Relaxed crystal structures

BaGa4O7 (C2/c), relaxed in HSE06:
{"group": "C2/c", "cell": {"a": 13.687, "b": 9.422, "c": 5.797, "beta": 104.75}, "sites": [["Ba", "4e", 0, 0.1911, 0.25], ["Ga", "8f", 0.1211, 0.4362, 0.7763], ["Ga", "8f", 0.1731, 0.0866, 0.7958], ["O", "4e", 0, 0.4777, 0.25], ["O", "8f", 0.1219, 0.037, 0.0473], ["O", "8f", 0.1267, 0.2577, 0.6705], ["O", "8f", 0.1868, 0.4425, 0.1046]]}

Sr12Al14O33 (I-4), relaxed in HSE06:
{"group": "I-4", "cell": {"a": 12.346, "c": 12.262}, "sites": [["Sr", "4e", 0, 0, 0.3165], ["Sr", "4f", 0, 0.5, 0.519], ["Sr", "8g", 0.1061, 0.2433, 0.1189], ["Sr", "8g", 0.1388, 0.7582, 0.6218], ["Al", "2a", 0, 0, 0], ["Al", "2c", 0, 0.5, 0.25], ["Al", "8g", 0.0133, 0.7665, 0.856], ["Al", "8g", 0.0183, 0.7301, 0.3895], ["Al", "8g", 0.1268, 0.2513, 0.6239], ["O", "2b", 0, 0, 0.5], ["O", "8g", 0.0367, 0.2046, 0.7237], ["O", "8g", 0.0407, 0.2981, 0.5192], ["O", "8g", 0.0427, 0.8907, 0.9193], ["O", "8g", 0.0504, 0.5985, 0.3399], ["O", "8g", 0.0691, 0.3176, 0.9324], ["O", "8g", 0.0642, 0.1958, 0.3048], ["O", "8g", 0.1443, 0.7116, 0.8285], ["O", "8g", 0.1509, 0.7807, 0.417]]}

Sr12Al14O33 (P1), relaxed in HSE06:
{"group": "P1", "cell": {"a": 10.714, "b": 10.673, "c": 10.716, "alpha": 109.19, "beta": 109.71, "gamma": 109.75}, "sites": [["Sr", "1a", 0.3165, 0.3165, 0], ["Sr", "1a", 0.7, 0.7089, 0.0103], ["Sr", "1a", 0.0032, 0.5066, 0.5005], ["Sr", "1a", 0.4765, 0.995, 0.5142], ["Sr", "1a", 0.3612, 0.2237, 0.367], ["Sr", "1a", 0.8603, 0.0051, 0.6513], ["Sr", "1a", 0.7545, 0.1136, 0.1424], ["Sr", "1a", 0.9536, 0.607, 0.8547], ["Sr", "1a", 0.3565, 0.7505, 0.8956], ["Sr", "1a", 0.8453, 0.4703, 0.1065], ["Sr", "1a", 0.2067, 0.1038, 0.604], ["Sr", "1a", 0.4969, 0.6163, 0.3991], ["Al", "1a", -0.0203, -0.0144, 0.0039], ["Al", "1a", 0.7326, 0.2337, 0.4947], ["Al", "1a", 0.605, 0.8611, 0.7858], ["Al", "1a", 0.0718, 0.8265, 0.2185], ["Al", "1a", 0.104, 0.8949, 0.758], ["Al", "1a", 0.1396, 0.3611, 0.246], ["Al", "1a", 0.1029, 0.3949, 0.7493], ["Al", "1a", 0.6451, 0.3614, 0.2573], ["Al", "1a", 0.5412, 0.3661, 0.7956], ["Al", "1a", 0.609, 0.8647, 0.289], ["Al", "1a", 0.8552, 0.7356, 0.3793], ["Al", "1a", 0.3505, 0.4856, 0.6245], ["Al", "1a", 0.2316, 0.6141, 0.1283], ["Al", "1a", 0.4765, 0.1087, 0.8801], ["O", "1a", 0.5017, 0.4459, 0.9399], ["O", "1a", 0.916, 0.754, 0.2499], ["O", "1a", 0.5009, 0.676, 0.7587], ["O", "1a", 0.225, 0.4659, 0.1691], ["O", "1a", 0.2876, 0.0552, 0.8404], ["O", "1a", 0.804, 0.5464, 0.3371], ["O", "1a", 0.2037, 0.4748, 0.6675], ["O", "1a", 0.4225, 0.766, 0.2625], ["O", "1a", 0.4891, 0.1714, 0.7504], ["O", "1a", 0.7882, 0.944, 0.9453], ["O", "1a", -0.0059, 0.8514, 0.0609], ["O", "1a", 0.0089, 0.9549, 0.8479], ["O", "1a", 0.1069, 0.1737, 0.1562], ["O", "1a", 0.9213, 0.3739, 0.6502], ["O", "1a", 0.7347, 0.2816, 0.3523], ["O", "1a", 0.582, 0.2285, 0.518], ["O", "1a", 0.7083, 0.0489, 0.4504], ["O", "1a", 0.2323, -0.0141, 0.3821], ["O", "1a", 0.6071, 0.8659, 0.627], ["O", "1a", 0.9798, 0.3683, 0.2447], ["O", "1a", 0.1087, 0.7332, 0.7534], ["O", "1a", 0.49, 0.3713, 0.2634], ["O", "1a", 0.1011, 0.2311, 0.7438], ["O", "1a", 0.606, 0.8688, 0.1284], ["O", "1a", 0.7364, 0.4918, 0.8772], ["O", "1a", 0.5197, 0.9606, 0.8601], ["O", "1a", 0.0944, 0.6653, 0.1397], ["O", "1a", 0.0025, 0.8681, 0.5708], ["O", "1a", 0.2955, 0.4513, 0.4365], ["O", "1a", 0.1884, 0.5522, 0.937], ["O", "1a", 0.6125, 0.2519, 0.0716], ["O", "1a", 0.3982, 0.3457, 0.6302], ["O", "1a", 0.7057, 0.7752, 0.3613]]}

SrIn2O4 (Pnma), relaxed in HSE06:
{"group": "Pnma", "cell": {"a": 9.847, "b": 3.268, "c": 11.514}, "sites": [["Sr", "4c", 0.2441, 0.25, 0.1522], ["In", "4c", 0.069, 0.25, 0.3885], ["In", "4c", 0.0813, 0.25, 0.8938], ["O", "4c", 0.0804, 0.25, 0.574], ["O", "4c", 0.2936, 0.25, 0.8341], ["O", "4c", 0.3799, 0.25, 0.5212], ["O", "4c", 0.4768, 0.25, 0.2829]]}

Ba4Ga2O7 (P21/c), relaxed in HSE06:
{"group": "P2_1/c", "cell": {"a": 17.85, "b": 10.687, "c": 7.337, "beta": 98.41}, "sites": [["Ba", "4e", 0.0915, 0.0706, 0.6547], ["Ba", "4e", 0.0872, 0.7101, 0.4956], ["Ba", "4e", 0.2413, 0.2147, 0.9623], ["Ba", "4e", 0.2512, 0.5573, 0.8004], ["Ba", "4e", 0.4105, 0.7306, 0.5397], ["Ba", "4e", 0.4173, 0.1026, 0.6521], ["Ga", "4e", 0.0656, 0.0673, 0.2048], ["Ga", "4e", 0.2695, 0.5595, 0.3045], ["Ga", "4e", 0.4071, 0.074, 0.1845], ["O", "2a", 0, 0, 0], ["O", "4e", 0.0079, 0.6365, 0.169], ["O", "4e", 0.1057, 0.5753, 0.827], ["O", "4e", 0.1363, 0.1871, 0.1827], ["O", "4e", 0.1893, 0.5478, 0.434], ["O", "4e", 0.25, 0.0612, 0.6222], ["O", "4e", 0.2977, 0.7118, 0.2284], ["O", "4e", 0.335, 0.166, 0.2835], ["O", "4e", 0.358, 0.0091, 0.9563], ["O", "4e", 0.4286, 0.5615, 0.8409], ["O", "4e", 0.4868, 0.1766, 0.163]]}

Ba4Ga2O7 (P21/c), relaxed in r2SCAN:
{"group": "P2_1/c", "cell": {"a": 17.719, "b": 10.685, "c": 7.294, "beta": 98.76}, "sites": [["Ba", "4e", 0.0775, 0.084, 0.6751], ["Ba", "4e", 0.0963, 0.7144, 0.5066], ["Ba", "4e", 0.2452, 0.2142, 0.9568], ["Ba", "4e", 0.2503, 0.5454, 0.7947], ["Ba", "4e", 0.4043, 0.7365, 0.5486], ["Ba", "4e", 0.4193, 0.1045, 0.6695], ["Ga", "4e", 0.0661, 0.0736, 0.2036], ["Ga", "4e", 0.2653, 0.5599, 0.2992], ["Ga", "4e", 0.4106, 0.0711, 0.187], ["O", "2a", 0, 0, 0], ["O", "4e", 0.0064, 0.6557, 0.1815], ["O", "4e", 0.1002, 0.5683, 0.838], ["O", "4e", 0.1418, 0.1848, 0.1796], ["O", "4e", 0.1828, 0.5345, 0.4191], ["O", "4e", 0.2607, 0.0614, 0.6178], ["O", "4e", 0.2842, 0.7195, 0.2319], ["O", "4e", 0.3444, 0.1772, 0.2839], ["O", "4e", 0.3525, 0.0024, 0.968], ["O", "4e", 0.4254, 0.5639, 0.848], ["O", "4e", 0.4946, 0.1604, 0.1499]]}

Ba6Ga2O (P21/c), relaxed in HSE06:
{"group": "P2_1/c", "cell": {"a": 7.781, "b": 8.172, "c": 13.578, "beta": 124.68}, "sites": [["Ba", "4e", 0.1311, 0.0227, 0.2341], ["Ba", "4e", 0.24, 0.7152, 0.0534], ["Ba", "4e", 0.3384, 0.1895, 0.0543], ["Ga", "4e", 0.275, 0.0663, 0.7486], ["O", "2a", 0, 0, 0]]}
